Relaxed crystal structures

FeGa3O6 (Ia-3), relaxed in r2SCAN+U:
{"group": "Ia-3", "cell": {"a": 9.313}, "sites": [["Fe", "8b", 0.25, 0.25, 0.25], ["Ga", "24d", 0.4653, 0, 0.25], ["O", "48e", 0.3919, 0.1558, 0.3848]]}

LaFe7O12 (Im-3), relaxed in r2SCAN+U:
{"group": "Im-3", "cell": {"a": 7.516}, "sites": [["La", "2a", 0, 0, 0], ["Fe", "6b", 0, 0.5, 0.5], ["Fe", "8c", 0.25, 0.25, 0.25], ["O", "24g", 0, 0.3087, 0.1771]]}

LaFe4Au3O12 (Im-3), relaxed in r2SCAN+U:
{"group": "Im-3", "cell": {"a": 7.635}, "sites": [["La", "2a", 0, 0, 0], ["Au", "6b", 0, 0.5, 0.5], ["Fe", "8c", 0.25, 0.25, 0.25], ["O", "24g", 0, 0.2999, 0.1732]]}

ZnFe2O4 (Fd-3m), relaxed in PBEsol:
{"group": "Fd-3m", "origin": 2, "cell": {"a": 8.067}, "sites": [["Zn", "8a", 0.125, 0.125, 0.125], ["Fe", "16d", 0.5, 0.5, 0.5], ["O", "32e", 0.2632, 0.2632, 0.2632]]}

CsFeO2 (P213), relaxed in PBEsol:
{"group": "P2_13", "cell": {"a": 8.321}, "sites": [["Cs", "4a", 0.5319, 0.5319, 0.5319], ["Cs", "4a", 0.7862, 0.7862, 0.7862], ["Fe", "4a", 0.2688, 0.2688, 0.2688], ["Fe", "4a", 1.0154, 1.0154, 1.0154], ["O", "4a", 0.1418, 0.1418, 0.1418], ["O", "12b", 0.6345, 0.6467, 0.0755]]}

KFeO2 (P213), relaxed in PBEsol:
{"group": "P2_13", "cell": {"a": 8.041}, "sites": [["K", "4a", 0.5442, 0.5442, 0.5442], ["K", "4a", 0.806, 0.806, 0.806], ["Fe", "4a", 0.2835, 0.2835, 0.2835], ["Fe", "4a", 0.0239, 0.0239, 0.0239], ["O", "4a", 0.1534, 0.1534, 0.1534], ["O", "12b", 0.6365, 0.664, 0.04]]}

Fe2O3 (R-3c), relaxed in PBEsol:
{"group": "R-3c", "cell": {"a": 4.92, "c": 13.645}, "sites": [["Fe", "12c", 0, 0, 0.3549], ["O", "18e", 0.3094, 0, 0.25]]}

FeScO3 (R3c), relaxed in PBEsol:
{"group": "R3c", "cell": {"a": 5.154, "c": 13.806}, "sites": [["Sc", "6a", 0, 0, 0.357], ["Fe", "6a", 0, 0, 0.1456], ["O", "18b", 0.2896, 0.9769, 0.25]]}
